Relaxed structures from a DFT study of MoCl5 adsorbed on Si-terminated hexagonal MoSi2(10-11)

They can include metastable forms and reference structures, such as a clean host or a free molecule. Learned potentials proposed many of the starting structures, and made any amorphous part.

A slab (Cl5Mo19Si42, net moment 0.9 μB), relaxed in rev-vdW-DF2 with the first 27 atoms held:
66
Lattice="10.3614 0 0 -1.1248 10.3002 0 0 0 25" pbc="T T F"
Si 4.466 0.665 6
Si 9.451 2.389 6.018
Si 7.545 4.098 6
Si 2.169 5.822 6.018
Si 0.262 7.532 6
Si 5.248 9.255 6.018
Si 1.502 1.751 6.596
Si 4.58 5.184 6.596
Si 7.659 8.617 6.596
Si 7.383 1.099 7.139
Mo 5.476 2.832 7.148
Si 0.1 4.532 7.139
Mo 8.555 6.265 7.148
Si 3.179 7.965 7.139
Mo 1.273 9.699 7.148
Mo 9.818 0.487 7.717
Mo 2.536 3.92 7.717
Mo 5.614 7.354 7.717
Si 3.408 1.566 8.296
Mo 8.417 3.292 8.287
Si 6.487 4.999 8.296
Mo 1.134 6.726 8.287
Si -0.796 8.433 8.296
Mo 4.213 10.159 8.287
Si 0.491 2.657 8.839
Si 3.57 6.09 8.839
Si 6.649 9.524 8.839
Si 1.388 0.366 9.363
Si 6.358 2.107 9.443
Si 4.469 3.785 9.392
Si 9.442 5.524 9.411
Si 7.543 7.239 9.372
Si 2.189 8.977 9.415
Si 4.581 8.321 10.049
Si 8.713 1.477 10.055
Si 1.505 4.907 10.055
Mo 2.365 2.537 10.537
Si 7.364 4.253 10.549
Mo 5.438 5.961 10.461
Si 0.111 7.662 10.471
Mo 8.492 9.41 10.562
Si 4.241 0.847 10.67
Mo 6.649 0.164 11.101
Mo 9.814 3.644 11.127
Mo 2.523 7.046 11.197
Mo 8.342 6.491 11.609
Mo 1.026 9.872 11.597
Mo 5.389 3.078 11.71
Si 0.222 1.278 11.755
Si 3.41 4.675 11.772
Si 6.403 8.112 11.822
Si 0.389 5.865 12.228
Si 3.442 9.229 12.248
Si 7.881 2.82 12.534
Si 8.533 0.327 12.646
Si -0.659 8.323 12.695
Si 1.456 3.583 12.841
Si 6.345 5.268 12.796
Si 4.546 6.812 12.818
Si 2.319 1.456 13.094
Cl 4.556 2.527 13.999
Mo 6.636 1.3 14.126
Cl 3.934 9.623 14.363
Cl 8.027 3.243 14.812
Cl 7.459 10.034 14.751
Cl 6.222 1.192 16.453

A slab (Cl5Mo19Si42), relaxed in rev-vdW-DF2 with the first 27 atoms held:
66
Lattice="10.3614 0 0 -1.1248 10.3002 0 0 0 25" pbc="T T F"
Si 4.466 0.665 6
Si 9.451 2.389 6.018
Si 7.545 4.098 6
Si 2.169 5.822 6.018
Si 0.262 7.532 6
Si 5.248 9.255 6.018
Si 1.502 1.751 6.596
Si 4.58 5.184 6.596
Si 7.659 8.617 6.596
Si 7.383 1.099 7.139
Mo 5.476 2.832 7.148
Si 0.1 4.532 7.139
Mo 8.555 6.265 7.148
Si 3.179 7.965 7.139
Mo 1.273 9.699 7.148
Mo 9.818 0.487 7.717
Mo 2.536 3.92 7.717
Mo 5.614 7.354 7.717
Si 3.408 1.566 8.296
Mo 8.417 3.292 8.287
Si 6.487 4.999 8.296
Mo 1.134 6.726 8.287
Si -0.796 8.433 8.296
Mo 4.213 10.159 8.287
Si 0.491 2.657 8.839
Si 3.57 6.09 8.839
Si 6.649 9.524 8.839
Si 1.404 0.36 9.402
Si 6.367 2.093 9.406
Si 4.472 3.801 9.356
Si 9.45 5.546 9.407
Si 7.549 7.244 9.376
Si 2.161 8.961 9.425
Si 4.551 8.334 10.026
Si 8.765 1.467 10.062
Si 1.48 4.897 10.055
Mo 2.343 2.551 10.488
Si 7.351 4.267 10.532
Mo 5.427 5.984 10.479
Si 4.294 0.817 10.558
Si 0.077 7.723 10.645
Mo 8.54 9.438 10.576
Mo 9.757 3.618 11.138
Mo 6.73 0.183 11.163
Mo 2.513 7 11.179
Mo 5.257 3.032 11.585
Mo 8.309 6.438 11.599
Si 0.373 1.28 11.746
Mo 1.182 9.931 11.688
Si 3.382 4.659 11.787
Si 6.286 8.052 11.813
Si 7.629 2.479 12.184
Si 0.364 5.793 12.202
Si 3.544 9.229 12.23
Si 1.308 3.307 12.8
Si 6.274 5.108 12.818
Si 3.647 1.589 12.94
Si 4.538 6.82 12.907
Si 7.357 10.252 12.892
Si 8.502 8.282 13.112
Cl 0.31 9.109 13.918
Mo 1.536 1.236 14.267
Cl 9.32 1.268 14.52
Cl 1.783 3.715 14.928
Cl 3.912 0.853 15.054
Cl 1.174 0.932 16.588

A slab (Cl5Mo19Si42), relaxed in rev-vdW-DF2 with the first 27 atoms held:
66
Lattice="10.3614 0 0 -1.1248 10.3002 0 0 0 25" pbc="T T F"
Si 4.466 0.665 6
Si 9.451 2.389 6.018
Si 7.545 4.098 6
Si 2.169 5.822 6.018
Si 0.262 7.532 6
Si 5.248 9.255 6.018
Si 1.502 1.751 6.596
Si 4.58 5.184 6.596
Si 7.659 8.617 6.596
Si 7.383 1.099 7.139
Mo 5.476 2.832 7.148
Si 0.1 4.532 7.139
Mo 8.555 6.265 7.148
Si 3.179 7.965 7.139
Mo 1.273 9.699 7.148
Mo 9.818 0.487 7.717
Mo 2.536 3.92 7.717
Mo 5.614 7.354 7.717
Si 3.408 1.566 8.296
Mo 8.417 3.292 8.287
Si 6.487 4.999 8.296
Mo 1.134 6.726 8.287
Si -0.796 8.433 8.296
Mo 4.213 10.159 8.287
Si 0.491 2.657 8.839
Si 3.57 6.09 8.839
Si 6.649 9.524 8.839
Si 4.471 3.793 9.346
Si 1.396 0.356 9.396
Si 6.359 2.091 9.414
Si 9.436 5.532 9.396
Si 7.551 7.245 9.363
Si 2.175 8.969 9.417
Si 4.585 8.329 10.037
Si 8.753 1.468 10.093
Si 1.468 4.885 10.05
Si 7.358 4.261 10.543
Mo 5.424 5.975 10.473
Si 0.105 7.662 10.498
Mo 8.521 9.414 10.546
Mo 2.348 2.546 10.562
Si 4.236 0.839 10.68
Mo 6.692 0.188 11.142
Mo 9.761 3.641 11.108
Mo 2.517 7.037 11.165
Mo 5.286 3.102 11.59
Mo 8.37 6.477 11.572
Si 0.334 1.307 11.739
Si 3.436 4.795 11.654
Mo 1.024 9.803 11.673
Si 6.42 8.08 11.817
Si 0.411 5.796 12.241
Si 3.557 9.152 12.167
Si 7.616 2.501 12.277
Si 6.368 5.2 12.822
Si -0.687 8.243 12.793
Si 8.452 0.283 12.903
Si 1.194 3.535 12.929
Si 4.613 6.861 12.893
Si 3.397 2.852 13.188
Cl 2.639 0.402 13.964
Mo 0.223 0.169 14.207
Cl 0.111 2.685 14.657
Cl 7.038 9.856 14.933
Cl -0.502 8.099 14.955
Cl 0.523 0.396 16.553

A slab (Cl5Mo19Si42), relaxed in rev-vdW-DF2 with the first 27 atoms held:
66
Lattice="10.3614 0 0 -1.1248 10.3002 0 0 0 25" pbc="T T F"
Si 4.466 0.665 6
Si 9.451 2.389 6.018
Si 7.545 4.098 6
Si 2.169 5.822 6.018
Si 0.262 7.532 6
Si 5.248 9.255 6.018
Si 1.502 1.751 6.596
Si 4.58 5.184 6.596
Si 7.659 8.617 6.596
Si 7.383 1.099 7.139
Mo 5.476 2.832 7.148
Si 0.1 4.532 7.139
Mo 8.555 6.265 7.148
Si 3.179 7.965 7.139
Mo 1.273 9.699 7.148
Mo 9.818 0.487 7.717
Mo 2.536 3.92 7.717
Mo 5.614 7.354 7.717
Si 3.408 1.566 8.296
Mo 8.417 3.292 8.287
Si 6.487 4.999 8.296
Mo 1.134 6.726 8.287
Si -0.796 8.433 8.296
Mo 4.213 10.159 8.287
Si 0.491 2.657 8.839
Si 3.57 6.09 8.839
Si 6.649 9.524 8.839
Si 1.377 0.355 9.409
Si 6.386 2.118 9.425
Si 4.463 3.794 9.377
Si 9.447 5.546 9.406
Si 7.546 7.23 9.372
Si 2.16 8.95 9.435
Si 4.574 8.326 10.041
Si 8.776 1.46 10.075
Si 1.498 4.903 10.069
Si 4.303 0.805 10.487
Mo 5.434 5.973 10.471
Mo 8.512 9.396 10.467
Mo 2.342 2.513 10.562
Si 7.354 4.262 10.583
Si 0.09 7.695 10.575
Mo 9.773 3.666 11.103
Mo 6.719 0.189 11.163
Mo 2.516 7.057 11.18
Mo 5.306 3.058 11.607
Mo 8.353 6.48 11.611
Si 0.294 1.34 11.797
Si 6.38 8.033 11.803
Mo 1.075 9.894 11.792
Si 3.458 4.714 11.874
Si 3.566 9.237 12.216
Si 7.662 2.422 12.345
Si 0.384 5.862 12.26
Si 3.617 1.561 12.708
Si 1.402 3.635 12.661
Si 7.469 10.192 12.716
Si 6.317 5.162 12.828
Si 9.399 8.529 12.75
Si 4.569 6.845 12.896
Mo 0.115 0.405 14.21
Cl 1.076 9.399 14.43
Cl 8.52 2.293 14.457
Cl 1.593 2.535 14.57
Cl 7.242 9.324 14.8
Cl 0.118 0.647 16.549

A slab (Cl5Mo19Si42), relaxed in rev-vdW-DF2 with the first 27 atoms held:
66
Lattice="10.3614 0 0 -1.1248 10.3002 0 0 0 25" pbc="T T F"
Si 4.466 0.665 6
Si 9.451 2.389 6.018
Si 7.545 4.098 6
Si 2.169 5.822 6.018
Si 0.262 7.532 6
Si 5.248 9.255 6.018
Si 1.502 1.751 6.596
Si 4.58 5.184 6.596
Si 7.659 8.617 6.596
Si 7.383 1.099 7.139
Mo 5.476 2.832 7.148
Si 0.1 4.532 7.139
Mo 8.555 6.265 7.148
Si 3.179 7.965 7.139
Mo 1.273 9.699 7.148
Mo 9.818 0.487 7.717
Mo 2.536 3.92 7.717
Mo 5.614 7.354 7.717
Si 3.408 1.566 8.296
Mo 8.417 3.292 8.287
Si 6.487 4.999 8.296
Mo 1.134 6.726 8.287
Si -0.796 8.433 8.296
Mo 4.213 10.159 8.287
Si 0.491 2.657 8.839
Si 3.57 6.09 8.839
Si 6.649 9.524 8.839
Si 1.386 0.363 9.39
Si 6.378 2.124 9.419
Si 4.457 3.795 9.377
Si 9.446 5.54 9.401
Si 7.549 7.239 9.376
Si 2.158 8.943 9.413
Si 4.56 8.329 10.043
Si 8.765 1.45 10.086
Si 1.5 4.89 10.06
Si 4.295 0.794 10.469
Mo 5.434 5.981 10.476
Si 0.096 7.676 10.527
Mo 2.334 2.518 10.552
Si 7.349 4.283 10.583
Mo 8.516 9.403 10.553
Mo 9.769 3.656 11.09
Mo 6.691 0.198 11.162
Mo 2.514 7.031 11.169
Mo 5.279 3.055 11.602
Mo 8.38 6.485 11.616
Mo 1.061 9.88 11.642
Si 0.284 1.31 11.764
Si 6.396 8.024 11.757
Si 3.431 4.7 11.887
Si 0.398 5.832 12.24
Si 3.482 9.219 12.216
Si 7.626 2.449 12.276
Si 3.595 1.483 12.699
Si 1.372 3.582 12.668
Si 6.3 5.163 12.841
Si 4.557 6.858 12.88
Si -0.617 8.364 12.853
Si 7.153 10.171 12.898
Mo 10.29 0.311 14.156
Cl 8.52 2.296 14.373
Cl 1.527 2.387 14.531
Cl 7.141 9.14 14.826
Cl 0.056 8.548 14.975
Cl 10.271 0.719 16.489
